Relaxed structures: Cmcm TiSi2(010) on I4/mmm Ca4Bi2O(001)

9 cells of TiSi2(010) on 5 of Ca4Bi2O(001), with [001] along [2-10]; the film is strained by −0.1% and −1.2% in the plane and +0.4% along its normal. The learned potential PET-MAD placed the film on the substrate, for up to three pairs of terminations. DFT then relaxed up to 6 Å on each side of the interface, with the rest of the substrate held and the rest of the film rigid, and the same atoms of each slab alone.

The interface (30 Bi, 60 Ca, 15 O, 72 Si and 36 Ti atoms), relaxed in r2SCAN+rVV10:
213
Lattice="4.7218 9.4436 0 -9.4436 4.7218 0 0 0 50.4" pbc="T T F"
Ca -4.724 4.722 7.411
Ca -0.003 4.722 7.411
Ca -4.724 9.444 7.411
Ca -0.003 9.444 7.411
Ca 4.719 9.444 7.411
Bi -2.367 2.361 7.555
Bi -7.089 7.083 7.555
Bi -2.367 7.083 7.555
Bi 2.355 7.083 7.555
Bi -2.367 11.805 7.555
Ca -0.001 2.36 9.938
Ca -7.085 4.721 9.936
O -4.723 4.72 9.873
Ca -2.363 4.721 9.936
O -0.001 4.72 9.873
Ca 2.358 4.721 9.936
Ca -4.722 7.082 9.938
Ca -0.001 7.082 9.938
O -4.723 9.442 9.873
Ca -2.363 9.443 9.936
O -0.001 9.442 9.873
Ca 2.358 9.443 9.936
O 4.721 9.442 9.873
Ca -4.722 11.803 9.938
Ca -0.001 11.803 9.938
Bi -2.361 2.361 12.255
Bi -7.083 7.083 12.255
Bi -2.361 7.083 12.255
Bi 2.361 7.083 12.255
Bi -2.361 11.805 12.255
Ca 0 0 12.627
Ca -4.722 4.722 12.627
Ca 0 4.722 12.627
Ca -4.722 9.444 12.627
Ca 0 9.444 12.627
Ca -2.361 2.361 15.485
Ca -7.083 7.083 15.485
Ca -2.361 7.083 15.485
Ca 2.361 7.083 15.485
Ca -2.361 11.805 15.485
Bi 0 0 15.856
Bi -4.722 4.722 15.856
Bi 0 4.722 15.856
Bi -4.722 9.444 15.856
Bi 0 9.444 15.856
Ca -4.722 2.361 18.172
O -2.361 2.361 18.172
Ca 0 2.361 18.172
Ca -7.083 4.722 18.172
Ca -2.361 4.722 18.172
Ca 2.361 4.722 18.172
O -7.083 7.083 18.172
Ca -4.722 7.083 18.172
O -2.361 7.083 18.172
Ca 0 7.083 18.172
O 2.361 7.083 18.172
Ca -2.361 9.444 18.172
Ca 2.361 9.444 18.172
Ca -4.722 11.805 18.172
O -2.361 11.805 18.172
Bi 0 0 20.489
Bi -4.722 4.722 20.489
Bi 0 4.722 20.489
Bi -4.722 9.444 20.489
Bi 0 9.444 20.489
Ca -2.361 2.361 20.86
Ca -7.083 7.083 20.86
Ca -2.361 7.083 20.86
Ca 2.361 7.083 20.86
Ca -2.361 11.805 20.86
Ca 0 0 23.718
Ca -4.722 4.722 23.718
Ca 0 4.722 23.718
Ca -4.722 9.444 23.718
Ca 0 9.444 23.718
Bi -2.361 2.361 24.089
Bi -7.083 7.083 24.089
Bi -2.361 7.083 24.089
Bi 2.361 7.083 24.089
Bi -2.361 11.805 24.089
O 0.004 0.009 26.329
O -0.008 4.714 26.329
Ca 2.359 4.716 26.335
Ca -0.006 7.093 26.329
O -4.712 9.436 26.307
Ca 2.362 9.45 26.33
O -0.009 9.454 26.31
Ca -4.718 11.795 26.33
Ca 0 2.361 26.43
Ca -7.088 4.73 26.399
O -4.722 4.722 26.428
Ca -2.357 4.714 26.39
Ca -4.716 7.091 26.39
Ca -2.36 9.446 26.427
Ca -0.006 11.799 26.4
Bi 2.357 7.078 28.56
Bi -2.342 2.309 28.785
Bi -7.1 7.135 28.783
Bi -2.304 7.108 28.769
Bi -2.42 11.79 28.785
Ca -4.718 4.742 29.024
Ca -0.014 4.887 28.967
Ca -4.869 9.424 29.015
Ca 0.163 9.457 29.01
Ca -4.733 13.994 28.968
Ti 2.343 7.129 31.515
Ti -3.879 2.434 31.63
Ti -7.094 3.922 31.575
Ti -2.388 5.626 31.582
Ti -5.61 7.103 31.645
Ti -0.882 0.897 31.776
Ti 0.841 3.922 31.794
Ti -0.896 8.616 31.802
Ti -3.865 10.373 31.796
Si -4.737 4.769 31.935
Si 0.022 6.277 31.902
Si -6.241 9.511 31.95
Si 1.48 9.47 31.939
Si -4.783 12.712 31.901
Si -1.562 3.28 31.979
Si -7.926 6.266 32.016
Si -3.287 7.965 31.97
Si -1.479 11.024 32.011
Si -5.515 3.211 33.644
Si -3.967 6.339 33.638
Si 0.774 7.888 33.637
Si -5.534 11.1 33.636
Si -2.397 1.635 33.677
Si -8.685 4.733 33.677
Si -0.803 4.803 33.671
Si -7.086 7.91 33.693
Si -2.383 9.487 33.724
Ti -0.02 2.409 34.359
Ti -3.175 4.003 34.362
Ti -6.31 5.542 34.364
Ti 1.562 5.566 34.362
Ti -1.595 7.126 34.386
Ti -4.752 8.704 34.354
Ti 3.118 8.699 34.363
Ti -0.008 10.284 34.353
Ti -3.166 11.857 34.383
Si -0.805 0.841 36.333
Si -3.96 2.411 36.333
Si -1.601 3.202 36.34
Si -7.102 3.979 36.34
Si 0.765 3.98 36.334
Si -4.741 4.772 36.347
Si -2.382 5.564 36.341
Si -7.883 6.341 36.341
Si -0.019 6.345 36.345
Si -5.524 7.133 36.334
Si 2.34 7.132 36.334
Si -3.167 7.92 36.344
Si -0.801 8.706 36.341
Si -6.319 9.494 36.344
Si 1.557 9.494 36.343
Si -3.961 10.28 36.341
Si -1.595 11.066 36.343
Si -4.743 12.642 36.346
Ti -2.381 1.624 38.33
Ti -5.529 3.198 38.33
Ti -8.677 4.772 38.33
Ti -0.807 4.772 38.33
Ti -3.955 6.346 38.33
Ti -7.103 7.92 38.33
Ti 0.767 7.92 38.33
Ti -2.381 9.494 38.33
Ti -5.529 11.068 38.33
Si -0.02 2.411 38.954
Si -3.168 3.985 38.954
Si -6.315 5.559 38.954
Si 1.554 5.559 38.954
Si -1.594 7.133 38.954
Si -4.742 8.707 38.954
Si 3.128 8.707 38.954
Si -0.02 10.281 38.954
Si -3.168 11.855 38.954
Si -0.807 0.836 40.582
Si -3.955 2.41 40.582
Si -7.103 3.984 40.582
Si 0.767 3.984 40.582
Si -2.381 5.558 40.582
Si -5.529 7.132 40.582
Si 2.341 7.132 40.582
Si -0.807 8.706 40.582
Si -3.955 10.28 40.582
Ti -1.593 3.196 41.072
Ti -4.741 4.77 41.072
Ti -7.889 6.344 41.072
Ti -0.019 6.344 41.072
Ti -3.167 7.918 41.072
Ti -6.315 9.492 41.072
Ti 1.555 9.492 41.072
Ti -1.593 11.066 41.072
Ti -4.741 12.64 41.072
Si -2.375 1.623 43.096
Si -0.019 2.411 43.106
Si -5.523 3.197 43.096
Si -3.167 3.985 43.106
Si -8.671 4.771 43.096
Si -0.801 4.771 43.096
Si -6.314 5.559 43.106
Si 1.555 5.559 43.106
Si -3.949 6.345 43.096
Si -1.593 7.133 43.106
Si -7.097 7.919 43.096
Si 0.773 7.919 43.096
Si -4.741 8.707 43.106
Si 3.129 8.707 43.106
Si -2.375 9.493 43.096
Si -0.019 10.281 43.106
Si -5.523 11.067 43.096
Si -3.167 11.855 43.106

The strained slab of Cmcm TiSi2(010) alone (72 Si and 36 Ti atoms), relaxed in r2SCAN+rVV10:
108
Lattice="4.7218 9.4436 0 -9.4436 4.7218 0 0 0 25.6" pbc="T T F"
Si 1.547 9.497 6.534
Si -4.747 4.774 6.61
Si -6.326 9.5 6.597
Ti -0.841 0.791 7.04
Ti -3.961 2.406 7.015
Ti -7.091 4.034 7.048
Ti 0.776 4.036 7.048
Ti -2.403 5.515 7.047
Ti -5.536 7.139 7.02
Ti 2.333 7.144 7.013
Ti -0.787 8.758 7.041
Ti -3.983 10.238 7.044
Si -1.6 3.174 7.445
Si -7.902 6.374 7.433
Si -0.027 6.376 7.448
Si -3.169 7.898 7.423
Si -1.604 11.095 7.437
Si -4.746 12.621 7.435
Si -2.449 1.445 8.889
Si -5.484 3.371 8.898
Si -4.011 6.183 8.896
Si -7.059 8.095 8.897
Si 0.82 8.106 8.889
Si -5.59 10.9 8.894
Si -8.683 4.775 9.05
Si -2.39 9.494 9.047
Si -0.814 4.774 9.056
Ti -0.029 2.412 9.684
Ti -3.124 3.911 9.734
Ti -6.374 5.641 9.733
Ti 1.494 5.642 9.735
Ti -1.598 7.137 9.684
Ti -4.697 8.633 9.734
Ti 3.179 8.631 9.738
Ti -0.087 10.363 9.737
Ti -3.175 11.857 9.685
Si -0.815 0.832 11.681
Si -3.963 2.415 11.701
Si -1.6 3.188 11.704
Si -7.11 3.998 11.681
Si 0.759 3.998 11.681
Si -4.749 4.775 11.689
Si -2.388 5.553 11.681
Si -7.899 6.362 11.703
Si -0.029 6.363 11.704
Si -5.536 7.136 11.701
Si 2.334 7.136 11.701
Si -3.173 7.91 11.703
Si -0.814 8.719 11.681
Si -6.324 9.497 11.689
Si 1.547 9.497 11.69
Si -3.963 10.275 11.681
Si -1.604 11.084 11.705
Si -4.747 12.632 11.705
Ti -2.389 1.627 13.689
Ti -5.536 3.201 13.689
Ti -8.684 4.775 13.689
Ti -0.815 4.775 13.689
Ti -3.962 6.349 13.689
Ti -7.11 7.923 13.689
Ti 0.759 7.923 13.689
Ti -2.389 9.497 13.689
Ti -5.536 11.071 13.689
Si -0.027 2.415 14.313
Si -3.175 3.989 14.313
Si -6.323 5.563 14.313
Si 1.547 5.563 14.313
Si -1.601 7.136 14.313
Si -4.749 8.71 14.313
Si 3.121 8.71 14.313
Si -0.027 10.284 14.313
Si -3.175 11.858 14.313
Si -0.815 0.84 15.941
Si -3.963 2.414 15.941
Si -7.11 3.988 15.941
Si 0.759 3.987 15.941
Si -2.389 5.561 15.941
Si -5.537 7.135 15.941
Si 2.333 7.135 15.941
Si -0.815 8.709 15.941
Si -3.963 10.283 15.941
Ti -1.601 3.2 16.43
Ti -4.748 4.774 16.43
Ti -7.896 6.348 16.43
Ti -0.027 6.348 16.43
Ti -3.175 7.922 16.43
Ti -6.322 9.496 16.43
Ti 1.547 9.496 16.43
Ti -1.601 11.07 16.43
Ti -4.748 12.644 16.43
Si -2.382 1.627 18.454
Si -0.026 2.414 18.464
Si -5.53 3.201 18.454
Si -3.174 3.988 18.464
Si -8.678 4.775 18.454
Si -0.808 4.775 18.454
Si -6.322 5.562 18.464
Si 1.548 5.562 18.464
Si -3.956 6.349 18.454
Si -1.6 7.136 18.464
Si -7.104 7.923 18.454
Si 0.765 7.922 18.454
Si -4.748 8.71 18.464
Si 3.122 8.71 18.464
Si -2.382 9.496 18.454
Si -0.026 10.284 18.464
Si -5.53 11.07 18.454
Si -3.174 11.858 18.464

The interface (30 Bi, 60 Ca, 15 O, 72 Si and 36 Ti atoms), relaxed in r2SCAN+rVV10:
213
Lattice="4.7218 9.4436 0 -9.4436 4.7218 0 0 0 50.4" pbc="T T F"
Ca -4.724 4.722 7.219
Ca -0.003 4.722 7.219
Ca -4.724 9.444 7.219
Ca -0.003 9.444 7.219
Ca 4.719 9.444 7.219
Bi -2.367 2.361 7.362
Bi -7.089 7.083 7.362
Bi -2.367 7.083 7.362
Bi 2.355 7.083 7.362
Bi -2.367 11.805 7.362
Ca -0.001 2.36 9.745
Ca -7.085 4.721 9.744
O -4.723 4.72 9.68
Ca -2.363 4.721 9.744
O -0.001 4.72 9.68
Ca 2.358 4.721 9.744
Ca -4.722 7.082 9.745
Ca -0.001 7.082 9.745
O -4.723 9.442 9.68
Ca -2.363 9.443 9.744
O -0.001 9.442 9.68
Ca 2.358 9.443 9.744
O 4.721 9.442 9.68
Ca -4.722 11.803 9.745
Ca -0.001 11.803 9.745
Bi -2.361 2.361 12.063
Bi -7.083 7.083 12.063
Bi -2.361 7.083 12.063
Bi 2.361 7.083 12.063
Bi -2.361 11.805 12.063
Ca 0 0 12.434
Ca -4.722 4.722 12.434
Ca 0 4.722 12.434
Ca -4.722 9.444 12.434
Ca 0 9.444 12.434
Ca -2.361 2.361 15.292
Ca -7.083 7.083 15.292
Ca -2.361 7.083 15.292
Ca 2.361 7.083 15.292
Ca -2.361 11.805 15.292
Bi 0 0 15.664
Bi -4.722 4.722 15.664
Bi 0 4.722 15.664
Bi -4.722 9.444 15.664
Bi 0 9.444 15.664
Ca -4.722 2.361 17.98
O -2.361 2.361 17.98
Ca 0 2.361 17.98
Ca -7.083 4.722 17.98
Ca -2.361 4.722 17.98
Ca 2.361 4.722 17.98
O -7.083 7.083 17.98
Ca -4.722 7.083 17.98
O -2.361 7.083 17.98
Ca 0 7.083 17.98
O 2.361 7.083 17.98
Ca -2.361 9.444 17.98
Ca 2.361 9.444 17.98
Ca -4.722 11.805 17.98
O -2.361 11.805 17.98
Bi 0 0 20.296
Bi -4.722 4.722 20.296
Bi 0 4.722 20.296
Bi -4.722 9.444 20.296
Bi 0 9.444 20.296
Ca -2.361 2.361 20.668
Ca -7.083 7.083 20.668
Ca -2.361 7.083 20.668
Ca 2.361 7.083 20.668
Ca -2.361 11.805 20.668
Ca 0 0 23.525
Ca -4.722 4.722 23.525
Ca 0 4.722 23.525
Ca -4.722 9.444 23.525
Ca 0 9.444 23.525
Bi -2.361 2.361 23.897
Bi -7.083 7.083 23.897
Bi -2.361 7.083 23.897
Bi 2.361 7.083 23.897
Bi -2.361 11.805 23.897
O -4.719 4.721 26.048
O 0.003 0.004 26.112
O -0.003 9.447 26.084
Ca 2.36 9.458 26.142
Ca -4.728 2.372 26.158
Ca 0.012 2.354 26.163
Ca -7.071 4.721 26.179
Ca -2.373 4.729 26.166
O -0.002 4.716 26.155
Ca -4.73 7.066 26.183
Ca -0.01 7.088 26.153
Ca -7.077 9.417 26.17
O -4.708 9.434 26.173
Ca -2.351 9.447 26.169
Ca -4.695 11.808 26.166
Bi 2.363 7.1 28.35
Bi -2.361 2.366 28.496
Bi -7.093 7.06 28.517
Bi -2.34 7.09 28.513
Bi -2.342 11.804 28.56
Ca 0.015 4.718 28.836
Ca -9.427 4.733 28.889
Ca -4.733 9.421 28.851
Ca 0.004 9.473 28.907
Ca -4.716 4.744 28.962
Si -3.614 2.506 31.113
Si -2.114 5.665 31.111
Si 2.671 7.219 31.068
Si -6.778 4.076 31.393
Si -5.191 7.193 31.379
Si 1.103 4.103 31.599
Si -3.641 10.374 31.58
Si -0.492 0.922 31.696
Si -0.464 8.794 31.714
Ti -1.296 3.277 31.922
Ti -7.553 6.452 31.903
Ti -2.829 7.995 31.92
Ti -1.288 11.18 31.905
Ti -4.421 4.849 32.004
Ti 0.319 6.448 31.97
Ti -5.988 9.592 31.996
Ti 1.888 9.579 31.979
Ti -4.419 12.722 31.993
Si -2.063 1.719 33.934
Si 0.302 2.505 33.929
Si -5.199 3.283 33.915
Si -2.84 4.078 33.9
Si -8.345 4.864 33.934
Si -0.488 4.862 33.91
Si -5.99 5.643 33.915
Si 1.879 5.654 33.926
Si -3.632 6.437 33.914
Si -1.27 7.212 33.924
Si -6.771 8.003 33.934
Si 1.104 8.004 33.937
Si -4.413 8.792 33.92
Si 3.452 8.789 33.928
Si -2.056 9.583 33.935
Si 0.308 10.377 33.912
Si -5.208 11.156 33.937
Si -2.836 11.947 33.934
Ti -0.48 0.927 35.921
Ti -3.63 2.503 35.936
Ti -6.772 4.071 35.932
Ti 1.092 4.073 35.919
Ti -2.057 5.644 35.933
Ti -5.199 7.218 35.931
Ti -0.48 8.795 35.916
Ti -3.628 10.37 35.929
Ti 2.669 7.219 35.959
Si -1.267 3.286 36.526
Si -4.415 4.86 36.526
Si -7.563 6.434 36.526
Si 0.306 6.434 36.526
Si -2.841 8.008 36.526
Si -5.989 9.582 36.526
Si 1.88 9.582 36.526
Si -1.267 11.156 36.526
Si -4.415 12.73 36.526
Si -2.053 1.712 38.118
Si -5.201 3.285 38.118
Si -8.349 4.859 38.118
Si -0.479 4.859 38.118
Si -3.627 6.433 38.118
Si -6.775 8.007 38.118
Si 1.095 8.007 38.118
Si -2.053 9.581 38.118
Si -5.201 11.155 38.118
Ti 0.309 2.498 38.69
Ti -2.839 4.072 38.69
Ti -5.987 5.646 38.69
Ti 1.883 5.646 38.69
Ti -1.265 7.22 38.69
Ti -4.413 8.794 38.69
Ti 3.457 8.794 38.69
Ti 0.309 10.368 38.69
Ti -2.839 11.942 38.69
Si -0.477 0.925 40.692
Si -3.625 2.499 40.692
Si -1.263 3.286 40.703
Si -6.773 4.073 40.692
Si 1.097 4.073 40.692
Si -4.411 4.86 40.703
Si -2.051 5.647 40.692
Si -7.559 6.434 40.703
Si 0.311 6.434 40.703
Si -5.199 7.221 40.692
Si 2.671 7.221 40.692
Si -2.837 8.008 40.703
Si -0.477 8.795 40.692
Si -5.985 9.582 40.703
Si 1.885 9.582 40.703
Si -3.625 10.369 40.692
Si -1.263 11.156 40.703
Si -4.411 12.729 40.703
Ti -2.055 1.709 42.662
Ti -5.203 3.283 42.662
Ti -8.351 4.857 42.662
Ti -0.481 4.857 42.662
Ti -3.629 6.431 42.662
Ti -6.777 8.005 42.662
Ti 1.093 8.005 42.662
Ti -2.055 9.579 42.662
Ti -5.203 11.152 42.662
Si 0.306 2.496 43.272
Si -2.842 4.069 43.272
Si -5.99 5.643 43.272
Si 1.88 5.643 43.272
Si -1.268 7.217 43.272
Si -4.416 8.791 43.272
Si 3.454 8.791 43.272
Si 0.306 10.365 43.272
Si -2.842 11.939 43.272

The strained slab of Cmcm TiSi2(010) alone (72 Si and 36 Ti atoms), relaxed in r2SCAN+rVV10:
108
Lattice="4.7218 9.4436 0 -9.4436 4.7218 0 0 0 25.6" pbc="T T F"
Si -0.471 0.925 6.946
Si -3.618 2.499 6.946
Si -6.766 4.073 6.946
Si 1.103 4.073 6.946
Si -2.044 5.647 6.946
Si -5.192 7.221 6.946
Si 2.677 7.221 6.946
Si -0.471 8.795 6.946
Si -3.618 10.369 6.946
Ti -1.258 3.286 7.439
Ti -4.405 4.86 7.439
Ti -7.553 6.434 7.439
Ti 0.316 6.434 7.439
Ti -2.832 8.008 7.439
Ti -5.979 9.582 7.439
Ti 1.89 9.582 7.439
Ti -1.258 11.156 7.439
Ti -4.405 12.73 7.439
Si -2.045 1.712 9.411
Si 0.316 2.499 9.403
Si -5.192 3.286 9.411
Si -2.832 4.073 9.403
Si -8.34 4.86 9.411
Si -0.471 4.86 9.411
Si -5.979 5.647 9.403
Si 1.89 5.647 9.403
Si -3.619 6.434 9.411
Si -1.258 7.221 9.403
Si -6.766 8.008 9.411
Si 1.103 8.008 9.411
Si -4.406 8.795 9.403
Si 3.464 8.795 9.403
Si -2.045 9.582 9.411
Si 0.316 10.369 9.403
Si -5.193 11.156 9.411
Si -2.832 11.943 9.403
Ti -0.471 0.925 11.407
Ti -3.619 2.499 11.407
Ti -6.767 4.073 11.407
Ti 1.103 4.073 11.407
Ti -2.045 5.647 11.407
Ti -5.193 7.221 11.407
Ti 2.677 7.221 11.407
Ti -0.471 8.795 11.407
Ti -3.619 10.369 11.407
Si -1.258 3.286 12.009
Si -4.406 4.86 12.009
Si -7.554 6.434 12.009
Si 0.316 6.434 12.009
Si -2.832 8.008 12.009
Si -5.98 9.582 12.009
Si 1.889 9.582 12.009
Si -1.258 11.156 12.009
Si -4.406 12.73 12.009
Si -2.044 1.712 13.601
Si -5.192 3.286 13.601
Si -8.339 4.86 13.601
Si -0.47 4.86 13.601
Si -3.618 6.434 13.601
Si -6.766 8.008 13.601
Si 1.104 8.007 13.601
Si -2.044 9.582 13.601
Si -5.192 11.155 13.601
Ti 0.318 2.498 14.173
Ti -2.83 4.072 14.173
Ti -5.977 5.646 14.173
Ti 1.892 5.646 14.173
Ti -1.256 7.22 14.173
Ti -4.403 8.794 14.173
Ti 3.466 8.794 14.173
Ti 0.318 10.368 14.173
Ti -2.83 11.942 14.173
Si -0.468 0.926 16.175
Si -3.616 2.5 16.175
Si -1.254 3.286 16.186
Si -6.764 4.074 16.175
Si 1.106 4.074 16.175
Si -4.402 4.86 16.186
Si -2.042 5.648 16.175
Si -7.55 6.434 16.186
Si 0.32 6.434 16.186
Si -5.19 7.222 16.175
Si 2.68 7.222 16.175
Si -2.828 8.008 16.186
Si -0.468 8.796 16.175
Si -5.976 9.582 16.186
Si 1.894 9.582 16.186
Si -3.616 10.369 16.175
Si -1.254 11.156 16.186
Si -4.402 12.73 16.186
Ti -2.046 1.709 18.145
Ti -5.194 3.283 18.145
Ti -8.341 4.857 18.145
Ti -0.472 4.857 18.145
Ti -3.62 6.431 18.145
Ti -6.768 8.005 18.145
Ti 1.102 8.005 18.145
Ti -2.046 9.579 18.145
Ti -5.194 11.153 18.145
Si 0.315 2.496 18.754
Si -2.833 4.07 18.754
Si -5.98 5.644 18.754
Si 1.889 5.644 18.754
Si -1.259 7.218 18.754
Si -4.407 8.792 18.754
Si 3.463 8.792 18.754
Si 0.315 10.366 18.754
Si -2.833 11.94 18.754

The interface (30 Bi, 60 Ca, 15 O, 72 Si and 36 Ti atoms), relaxed in r2SCAN+rVV10:
213
Lattice="4.7218 9.4436 0 -9.4436 4.7218 0 0 0 50.4" pbc="T T F"
Ca -4.724 4.722 7.34
Ca -0.003 4.722 7.34
Ca -4.724 9.444 7.34
Ca -0.003 9.444 7.34
Ca 4.719 9.444 7.34
Bi -2.367 2.361 7.484
Bi -7.089 7.083 7.484
Bi -2.367 7.083 7.484
Bi 2.355 7.083 7.484
Bi -2.367 11.805 7.484
O -4.723 4.72 9.801
O -0.001 4.72 9.801
O -4.723 9.442 9.801
O -0.001 9.442 9.801
O 4.721 9.442 9.801
Ca -0.001 2.36 9.866
Ca -7.085 4.721 9.865
Ca -2.363 4.721 9.865
Ca 2.358 4.721 9.865
Ca -4.722 7.082 9.866
Ca -0.001 7.082 9.866
Ca -2.363 9.443 9.865
Ca 2.358 9.443 9.865
Ca -4.722 11.803 9.866
Ca -0.001 11.803 9.866
Bi -2.361 2.361 12.184
Bi -7.083 7.083 12.184
Bi -2.361 7.083 12.184
Bi 2.361 7.083 12.184
Bi -2.361 11.805 12.184
Ca 0 0 12.556
Ca -4.722 4.722 12.556
Ca 0 4.722 12.556
Ca -4.722 9.444 12.556
Ca 0 9.444 12.556
Ca -2.361 2.361 15.414
Ca -7.083 7.083 15.414
Ca -2.361 7.083 15.414
Ca 2.361 7.083 15.414
Ca -2.361 11.805 15.414
Bi 0 0 15.785
Bi -4.722 4.722 15.785
Bi 0 4.722 15.785
Bi -4.722 9.444 15.785
Bi 0 9.444 15.785
Ca -4.722 2.361 18.101
O -2.361 2.361 18.101
Ca 0 2.361 18.101
Ca -7.083 4.722 18.101
Ca -2.361 4.722 18.101
Ca 2.361 4.722 18.101
O -7.083 7.083 18.101
Ca -4.722 7.083 18.101
O -2.361 7.083 18.101
Ca 0 7.083 18.101
O 2.361 7.083 18.101
Ca -2.361 9.444 18.101
Ca 2.361 9.444 18.101
Ca -4.722 11.805 18.101
O -2.361 11.805 18.101
Bi 0 0 20.418
Bi -4.722 4.722 20.418
Bi 0 4.722 20.418
Bi -4.722 9.444 20.418
Bi 0 9.444 20.418
Ca -2.361 2.361 20.789
Ca -7.083 7.083 20.789
Ca -2.361 7.083 20.789
Ca 2.361 7.083 20.789
Ca -2.361 11.805 20.789
Ca 0 0 23.647
Ca -4.722 4.722 23.647
Ca 0 4.722 23.647
Ca -4.722 9.444 23.647
Ca 0 9.444 23.647
Bi -2.361 2.361 24.018
Bi -7.083 7.083 24.018
Bi -2.361 7.083 24.018
Bi 2.361 7.083 24.018
Bi -2.361 11.805 24.018
O 0.017 4.708 26.116
O -0.006 0.01 26.207
O -4.733 4.708 26.153
O -4.734 9.439 26.2
Ca -2.364 9.431 26.246
O 0.003 9.454 26.157
Ca -0.01 2.37 26.315
Ca -7.087 4.717 26.31
Ca -2.348 4.728 26.26
Ca 2.358 4.724 26.286
Ca -4.706 7.063 26.26
Ca -0.006 7.081 26.252
Ca 2.348 9.441 26.308
Ca -4.725 11.802 26.302
Ca -0.006 11.806 26.276
Bi -2.346 7.065 28.431
Bi -2.378 2.366 28.633
Bi 2.376 7.082 28.611
Bi -2.395 11.815 28.615
Bi -7.086 7.064 28.657
Ca -4.661 9.322 28.997
Ca -4.614 4.683 29.075
Ca 0.056 4.915 29.147
Ca 4.66 9.419 29.114
Ca -0.184 9.452 29.05
Si -6.491 6.944 31.519
Si -2.592 3.038 31.588
Si 1.294 6.955 31.619
Si -2.586 10.829 31.605
Si 2.126 4.597 31.72
Si 3.72 7.791 31.74
Si -1.826 8.508 31.734
Si -0.212 11.664 31.684
Si 0.538 1.396 31.819
Si -0.251 3.78 31.81
Si -5.741 4.618 31.816
Si -3.364 5.395 31.768
Si -1.033 6.178 31.78
Si -4.149 7.722 31.758
Si 0.566 9.277 31.847
Si -4.926 10.098 31.819
Si 2.974 10.073 31.756
Si -3.427 13.261 31.767
Ti 2.913 6.18 33.748
Ti -1.816 12.438 33.728
Ti 1.353 3.005 33.755
Ti -1.806 4.581 33.819
Ti -4.937 6.155 33.821
Ti -0.24 7.739 33.839
Ti -3.38 9.301 33.828
Ti 1.363 10.895 33.757
Ti 4.494 9.309 33.874
Si -1.014 2.231 34.346
Si -4.163 3.788 34.325
Si 0.562 5.374 34.324
Si -5.744 8.524 34.343
Si -1.018 10.104 34.326
Si -4.163 11.662 34.339
Si -7.303 5.368 34.354
Si -2.587 6.944 34.363
Si 2.127 8.524 34.354
Si -0.228 3.803 35.959
Si -3.374 5.362 35.962
Si -6.527 6.947 35.977
Si 1.349 6.944 35.97
Si -1.802 8.53 35.959
Si -4.952 10.096 35.962
Si 2.915 10.098 35.963
Si -0.231 11.668 35.951
Si -3.373 13.237 35.963
Ti 0.558 1.438 36.558
Ti -2.59 3.012 36.558
Ti -5.737 4.586 36.558
Ti 2.132 4.586 36.558
Ti -1.016 6.16 36.558
Ti -4.164 7.734 36.558
Ti 3.706 7.734 36.558
Ti 0.558 9.308 36.558
Ti -2.59 10.881 36.558
Si -1.016 2.224 38.542
Si 1.345 3.012 38.544
Si -4.164 3.798 38.542
Si -1.802 4.586 38.544
Si -7.312 5.372 38.542
Si 0.558 5.372 38.542
Si -4.95 6.16 38.544
Si 2.919 6.16 38.544
Si -2.59 6.946 38.542
Si -0.229 7.734 38.544
Si -5.738 8.519 38.542
Si 2.132 8.519 38.542
Si -3.376 9.308 38.544
Si 4.493 9.308 38.544
Si -1.016 10.093 38.542
Si 1.345 10.882 38.544
Si -4.164 11.667 38.542
Si -1.802 12.455 38.544
Ti -0.23 3.796 40.498
Ti -3.378 5.37 40.498
Ti -6.526 6.944 40.498
Ti 1.344 6.944 40.498
Ti -1.804 8.518 40.498
Ti -4.952 10.092 40.498
Ti 2.918 10.092 40.498
Ti -0.23 11.666 40.498
Ti -3.378 13.24 40.498
Si 0.556 1.437 41.193
Si -2.591 3.011 41.193
Si -5.739 4.585 41.193
Si 2.13 4.585 41.193
Si -1.018 6.159 41.193
Si -4.165 7.733 41.193
Si 3.704 7.733 41.193
Si 0.556 9.307 41.193
Si -2.591 10.881 41.193
Si 1.343 3.013 42.941
Si -1.805 4.587 42.941
Si -4.953 6.161 42.941
Si 2.917 6.161 42.941
Si -0.231 7.735 42.941
Si -3.379 9.309 42.941
Si 4.491 9.308 42.941
Si 1.343 10.883 42.941
Si -1.805 12.456 42.941
Ti -1.018 2.224 43.106
Ti -4.166 3.798 43.106
Ti -7.314 5.372 43.106
Ti 0.556 5.372 43.106
Ti -2.592 6.946 43.106
Ti -5.74 8.52 43.106
Ti 2.13 8.52 43.106
Ti -1.018 10.094 43.106
Ti -4.166 11.668 43.106
